Relaxed structures from a DFT study of WF6 adsorbed on bare InP(110)

They can include metastable forms and reference structures, such as a clean host or a free molecule. Learned potentials proposed many of the starting structures, and made any amorphous part.

A slab (6 F, 30 In, 30 P and 1 W atoms), relaxed in r2SCAN+rVV10 with the first 24 atoms held:
67
Lattice="12.4857 0 0 0 11.7716 0 0 0 30" pbc="T T F"
P 2.082 1.655 5
P 6.243 1.657 5.001
P 10.404 1.655 5
P 2.081 7.543 5.002
P 6.243 7.545 5.001
P 10.405 7.543 5.002
In 0 0.414 5.651
In 4.163 0.413 5.651
In 8.323 0.413 5.651
In 0 6.3 5.651
In 4.162 6.301 5.651
In 8.323 6.301 5.651
In 2.083 2.927 7.23
In 6.243 2.928 7.231
In 10.403 2.927 7.23
In 2.08 8.813 7.234
In 6.243 8.815 7.232
In 10.406 8.813 7.234
P 0 4.403 7.308
P 4.162 4.407 7.311
P 8.323 4.407 7.311
P 0 10.293 7.313
P 4.161 10.292 7.313
P 8.325 10.292 7.313
P 2.082 1.468 9.364
P 6.254 1.491 9.389
P 10.393 1.492 9.388
In 4.169 5.93 9.369
In 8.323 5.903 9.394
In 12.478 5.927 9.366
P 2.08 7.419 9.4
P 6.25 7.415 9.399
P 10.398 7.413 9.399
In 8.324 11.744 9.414
In 4.179 11.763 9.401
In 12.469 11.764 9.401
In 2.081 3.009 11.401
P 4.18 4.423 11.404
P 12.468 4.422 11.403
In 6.246 2.937 11.522
In 10.402 2.937 11.522
P 8.324 4.411 11.469
P 8.324 10.249 11.506
P 0.002 10.292 11.5
P 4.161 10.291 11.5
In 2.081 8.784 11.604
In 6.226 8.764 11.611
In 10.422 8.764 11.611
In 8.324 0.408 13.117
In 4.29 0.407 13.154
In 12.357 0.408 13.154
In 0.055 6.155 13.239
In 4.108 6.156 13.24
In 8.324 6.275 13.179
P 2.081 1.588 13.553
P 6.292 1.716 13.797
P 10.356 1.716 13.798
P 2.081 7.521 13.805
P 6.208 7.458 13.818
P 10.441 7.458 13.818
F 0.769 4.066 14.51
F 3.394 4.067 14.512
W 2.081 3.257 15.689
F 0.624 2.134 15.942
F 3.538 2.134 15.942
F 2.079 5.034 16.236
F 2.082 3.069 17.536

A slab (6 F, 30 In, 30 P and 1 W atoms), relaxed in r2SCAN+rVV10 with the first 24 atoms held:
67
Lattice="12.4857 0 0 0 11.7716 0 0 0 30" pbc="T T F"
P 2.082 1.655 5
P 6.243 1.657 5.001
P 10.404 1.655 5
P 2.081 7.543 5.002
P 6.243 7.545 5.001
P 10.405 7.543 5.002
In 0 0.414 5.651
In 4.163 0.413 5.651
In 8.323 0.413 5.651
In 0 6.3 5.651
In 4.162 6.301 5.651
In 8.323 6.301 5.651
In 2.083 2.927 7.23
In 6.243 2.928 7.231
In 10.403 2.927 7.23
In 2.08 8.813 7.234
In 6.243 8.815 7.232
In 10.406 8.813 7.234
P 0 4.403 7.308
P 4.162 4.407 7.311
P 8.323 4.407 7.311
P 0 10.293 7.313
P 4.161 10.292 7.313
P 8.325 10.292 7.313
In 0 0.011 9.39
In 4.16 0.011 9.391
In 8.322 0.01 9.391
P 2.08 1.511 9.391
P 6.241 1.509 9.392
P 10.403 1.508 9.388
In 0.001 5.893 9.39
In 4.164 5.894 9.392
In 8.324 5.9 9.385
P 2.082 7.392 9.391
P 6.242 7.396 9.389
P 10.407 7.394 9.39
In 2.083 2.932 11.547
In 6.25 2.932 11.548
In 10.403 2.934 11.539
P 0.001 4.408 11.473
P 4.165 4.408 11.474
P 8.325 4.412 11.452
P -0.001 10.284 11.462
P 4.16 10.294 11.47
P 8.322 10.287 11.467
In 2.081 8.808 11.55
In 6.238 8.81 11.55
In 10.402 8.805 11.554
In 0.021 0.406 13.117
In 4.167 0.417 13.13
In 8.323 0.406 13.128
In 4.159 6.304 13.135
In 12.474 6.296 13.143
In 8.31 6.27 13.154
P 10.416 1.637 13.754
P 2.087 1.66 13.781
P 6.251 1.658 13.782
P 2.074 7.54 13.783
P 6.238 7.548 13.778
P 10.393 7.539 13.781
F 8.227 4.627 15.05
F 10.64 4.401 15.921
F 8.86 2.572 16.521
W 8.997 4.387 16.75
F 9.066 6.218 16.919
F 7.313 4.416 17.484
F 9.785 4.163 18.386

The free adsorbate (6 F and 1 W atoms), relaxed in r2SCAN+rVV10:
7
pbc="F F F"
W 0 0 0
F -1.235 0.583 -1.236
F 0.001 -0.193 1.832
F -1.235 -1.365 0.041
F -0.002 1.756 0.556
F 1.235 -1.366 0.04
F 1.236 0.584 -1.234
